Relaxed crystal structures

Lu3Fe5O12 (Ia-3d), relaxed in r2SCAN+U:
{"group": "Ia-3d", "cell": {"a": 12.279}, "sites": [["Lu", "24c", 0.125, 0, 0.25], ["Fe", "16a", 0, 0, 0], ["Fe", "24d", 0.375, 0, 0.25], ["O", "96h", 0.0258, 0.0588, 0.6513]]}

FeAsO4 (Cmcm), relaxed in r2SCAN+U:
{"group": "Cmcm", "cell": {"a": 5.45, "b": 8.064, "c": 6.378}, "sites": [["Fe", "4a", 0, 0, 0], ["As", "4c", 0, 0.3497, 0.25], ["O", "8f", 0, 0.238, 0.0305], ["O", "8g", 0.2541, 0.4762, 0.25]]}

Fe3V2O8(AsO4) (Cmcm), relaxed in r2SCAN+U:
{"group": "Cmcm", "cell": {"a": 5.552, "b": 24.563, "c": 6.256}, "sites": [["Fe", "4a", 0, 0, 0], ["Fe", "8f", 0, 0.3308, -0.0039], ["V", "4c", 0, 0.1196, 0.25], ["V", "4c", 0, 0.4507, 0.25], ["As", "4c", 0, 0.7843, 0.25], ["O", "8f", 0, 0.0797, 0.0363], ["O", "8f", 0, 0.4107, 0.0363], ["O", "8f", 0, 0.7477, 0.0254], ["O", "8g", 0.2644, 0.1602, 0.25], ["O", "8g", 0.2637, 0.4917, 0.25], ["O", "8g", 0.2526, 0.8251, 0.25]]}

Fe2AlV3O12 (Cmcm), relaxed in r2SCAN+U:
{"group": "Cmcm", "cell": {"a": 5.566, "b": 8.189, "c": 18.222}, "sites": [["Al", "4a", 0, 0, 0], ["Fe", "8f", 0, 0.0017, 0.1645], ["V", "8f", 0, 0.358, 0.0801], ["V", "4c", 0, 0.6435, 0.25], ["O", "8f", 0, 0.2287, 0.0106], ["O", "8f", 0, 0.2441, 0.1552], ["O", "8f", 0, 0.7622, 0.1762], ["O", "16h", 0.2676, 0.4787, 0.078], ["O", "8g", 0.2643, 0.5228, 0.25]]}

Ba2FeTaO6 (P4/mmm), relaxed in r2SCAN+U:
{"group": "P4/mmm", "cell": {"a": 4.035, "c": 8.266}, "sites": [["Fe", "1a", 0, 0, 0], ["Ta", "1b", 0, 0, 0.5], ["Ba", "2h", 0.5, 0.5, 0.2268], ["O", "2f", 0, 0.5, 0], ["O", "2e", 0, 0.5, 0.5], ["O", "2g", 0, 0, 0.2633]]}

Fe2GaV3O12 (Cmcm), relaxed in r2SCAN+U:
{"group": "Cmcm", "cell": {"a": 5.598, "b": 8.233, "c": 18.403}, "sites": [["Ga", "4a", 0, 0, 0], ["Fe", "8f", 0, 0.0008, 0.1658], ["V", "8f", 0, 0.3578, 0.0817], ["V", "4c", 0, 0.643, 0.25], ["O", "8f", 0, 0.2358, 0.0103], ["O", "8f", 0, 0.2407, 0.1549], ["O", "8f", 0, 0.762, 0.1773], ["O", "16h", 0.2647, 0.4784, 0.0813], ["O", "8g", 0.2641, 0.5231, 0.25]]}

FeVO4 (Cmcm), relaxed in HSE06:
{"group": "Cmcm", "cell": {"a": 5.58, "b": 8.281, "c": 6.198}, "sites": [["Fe", "4a", 0, 0, 0], ["V", "4c", 0, 0.3553, 0.25], ["O", "8f", 0, 0.2367, 0.0377], ["O", "8g", 0.2636, 0.4742, 0.25]]}

Fe2GaV3O12 (P-1), relaxed in r2SCAN+U:
{"group": "P-1", "cell": {"a": 6.698, "b": 8.013, "c": 9.367, "alpha": 96.71, "beta": 106.52, "gamma": 101.53}, "sites": [["Fe", "2i", 0.755, 0.6928, 0.4106], ["Ga", "2i", 0.467, 0.8861, 0.2098], ["Fe", "2i", 0.9712, 0.3031, 0.0138], ["V", "2i", 0.0061, 0.9968, 0.2583], ["V", "2i", 0.2, 0.6021, 0.3412], ["V", "2i", 0.5217, 0.2946, 0.128], ["O", "2i", 0.6464, 0.4809, 0.2517], ["O", "2i", 0.2572, 0.4387, 0.4252], ["O", "2i", 0.0546, 0.7012, 0.426], ["O", "2i", 0.1598, 0.0952, 0.4303], ["O", "2i", 0.4514, 0.7406, 0.3559], ["O", "2i", 0.7612, 0.8662, 0.263], ["O", "2i", 0.5281, 0.122, 0.2193], ["O", "2i", 0.1535, 0.875, 0.1766], ["O", "2i", 0.3586, 0.733, 0.0193], ["O", "2i", 0.2652, 0.293, 0.0399], ["O", "2i", 0.9497, 0.1473, 0.1558], ["O", "2i", 0.054, 0.5289, 0.1477]]}
